Relaxed crystal structures

La2O(CN2)2 (C2/c), relaxed in r2SCAN:
{"group": "C2/c", "cell": {"a": 13.312, "b": 6.394, "c": 6.105, "beta": 104.56}, "sites": [["La", "8f", 0.0996, 0.199, 0.0364], ["O", "4e", 0, 0.023, 0.25], ["N", "8f", 0.0928, 0.6364, 0.1199], ["C", "8f", 0.182, 0.5887, 0.1181], ["N", "8f", 0.2664, 0.5112, 0.1193]]}

Ca3O(CN2)2 (P-3m1), relaxed in r2SCAN:
{"group": "P-3m1", "cell": {"a": 3.585, "c": 12.686}, "sites": [["O", "1a", 0, 0, 0], ["Ca", "2d", "1/3", "2/3", 0.1064], ["Ca", "1b", 0, 0, 0.5], ["N", "2d", "2/3", "1/3", 0.2063], ["C", "2d", "2/3", "1/3", 0.3029], ["N", "2d", "2/3", "1/3", 0.3995]]}

Mn3O(CN2)2 (P-3m1), relaxed in r2SCAN:
{"group": "P-3m1", "cell": {"a": 3.269, "c": 11.999}, "sites": [["O", "1a", 0, 0, 0], ["Mn", "2d", "1/3", "2/3", 0.1018], ["Mn", "1b", 0, 0, 0.5], ["N", "2d", "2/3", "1/3", 0.1979], ["C", "2d", "2/3", "1/3", 0.3002], ["N", "2d", "2/3", "1/3", 0.4026]]}

Mn3O(CN2)2 (R3m), relaxed in r2SCAN:
{"group": "R3m", "cell": {"a": 3.299, "c": 37.096}, "sites": [["Mn", "3a", 0, 0, 0], ["Mn", "3a", 0, 0, 0.4097], ["Mn", "3a", 0, 0, 0.2041], ["O", "3a", 0, 0, 0.359], ["N", "3a", 0, 0, 0.7693], ["C", "3a", 0, 0, 0.8031], ["N", "3a", 0, 0, 0.8357], ["N", "3a", 0, 0, 0.5655], ["C", "3a", 0, 0, 0.5992], ["N", "3a", 0, 0, 0.6317]]}

Mn3O(CN2)2 (R-3m), relaxed in r2SCAN:
{"group": "R-3m", "cell": {"a": 3.262, "c": 36.023}, "sites": [["O", "3a", 0, 0, 0], ["Mn", "6c", 0, 0, 0.3673], ["Mn", "3b", 0, 0, 0.5], ["N", "6c", 0, 0, 0.7327], ["C", "6c", 0, 0, 0.7668], ["N", "6c", 0, 0, 0.8009]]}

Mn3O(CN2)2 (R-3m), relaxed in r2SCAN:
{"group": "R-3m", "cell": {"a": 3.263, "c": 72.028}, "sites": [["Mn", "3a", 0, 0, 0], ["Mn", "6c", 0, 0, 0.3671], ["Mn", "6c", 0, 0, 0.4334], ["Mn", "3b", 0, 0, 0.5], ["O", "6c", 0, 0, 0.6834], ["N", "6c", 0, 0, 0.0498], ["C", "6c", 0, 0, 0.0668], ["N", "6c", 0, 0, 0.0839], ["N", "6c", 0, 0, 0.783], ["C", "6c", 0, 0, 0.8], ["N", "6c", 0, 0, 0.8171]]}
